Relaxed crystal structures

Zr3PbC (Cmcm), relaxed in r2SCAN:
{"group": "Cmcm", "cell": {"a": 3.461, "b": 12.271, "c": 9.192}, "sites": [["Zr", "4c", 0, 0.0385, 0.25], ["Zr", "8f", 0, 0.3808, 0.0427], ["Pb", "4c", 0, 0.7452, 0.25], ["C", "4a", 0, 0, 0]]}

Zr3PbC (Pm-3m), relaxed in r2SCAN:
{"group": "Pm-3m", "cell": {"a": 4.588}, "sites": [["Pb", "1a", 0, 0, 0], ["C", "1b", 0.5, 0.5, 0.5], ["Zr", "3c", 0, 0.5, 0.5]]}

Zr3PbC (Pnma), relaxed in r2SCAN:
{"group": "Pnma", "cell": {"a": 6.395, "b": 9.31, "c": 6.482}, "sites": [["Pb", "4c", 0.0358, 0.25, 0.9871], ["C", "4b", 0, 0, 0.5], ["Zr", "4c", 0.5157, 0.25, 0.0411], ["Zr", "8d", 0.2915, 0.0183, 0.7099]]}
